Crystal record: TaNbFe4 (P-3m1)

This crystal was derived from TaMoFe4 (P-3m1; itself a constructed crystal) by replacing Mo by Nb.

We optimised the atoms and lattice with plane-wave r2SCAN in VASP, keeping the symmetry. We then ran GAM (VASP) on the result. For comparison we relaxed it with the machine-learned potential MACE-MPA-0.

Computing times, on virtual CPUs of a shared Intel Xeon server
Method | k-points | One run
r2SCAN (VASP) | 8×8×4 | not given
r2SCAN (GPAW) | 8×8×4 | 8.8 min on 8 CPUs
GAM (VASP) | 8×8×4 | not given
MACE-MPA-0 | n/a | under 1 s on 1 CPU
PBEsol+DMFT (w2dynamics) | 8×8×4 | not given
One run is the wall time to compute the 12-atom cell from scratch, at fixed geometry with those k-points, plus any analysis of its bands, orbitals and charges, which differs between methods. DMFT's k-points and times are for primitive cells, which can have fewer atoms, and one run covers its bands and all the iterations of its loop.

r2SCAN tends to overstate a metal's moments. GAM is a nonseparable gradient functional of the Minnesota family, made for molecules, including those with transition metals. The density of states is a broadened average over interpolated bands, and can be 20% or more from the value at the Fermi level itself. The spins were started parallel, and another order may lie lower.

The crystal is trigonal (P-3m1). Its primitive cell in fractional coordinates:
a, b, c = 4.872, 4.872, 7.923 Å; α, β, γ = 90°, 90°, 120°
Fe 0 0 0
Fe 0 0 0.5
Fe 0.1691 0.8309 0.7518
Fe 0.8309 0.1691 0.2482
Fe 0.1691 0.3382 0.7518
Fe 0.8309 0.6618 0.2482
Fe 0.6618 0.8309 0.7518
Fe 0.3382 0.1691 0.2482
Nb 0.3333 0.6667 0.4438
Nb 0.6667 0.3333 0.5562
Ta 0.3333 0.6667 0.0589
Ta 0.6667 0.3333 0.9411

At 0 K, MACE-MPA-0 finds no imaginary vibration in a supercell of 48 atoms.

Property | r2SCAN | MACE-MPA-0 | GAM
Formation energy (eV/atom) | −0.051 | −0.164 | n/a
Spin moment per atom (μB) | 1.45 | n/a | 1.50
Volume per atom (Å³) | 13.57 | 13.28 | n/a
Bulk modulus (GPa) | n/a | 166 | n/a
Density of states within 0.4 eV of E_F (states/eV per atom) | 0.90 | n/a | 0.98

It has no band gap in r2SCAN, and the states at the Fermi level are mainly Fe d and Nb d. Dynamical mean-field theory (PBEsol+DMFT in w2dynamics; U = 6.6 eV and J = 0.82 eV on Fe d; U = 3 eV and J = 0.48 eV on Nb d) describes the paramagnet at 600 K. Such results depend on U and J. The paramagnet is a Fermi liquid. It has a mass enhancement of 1.8 and unscreened d moments of up to 0.8 μB.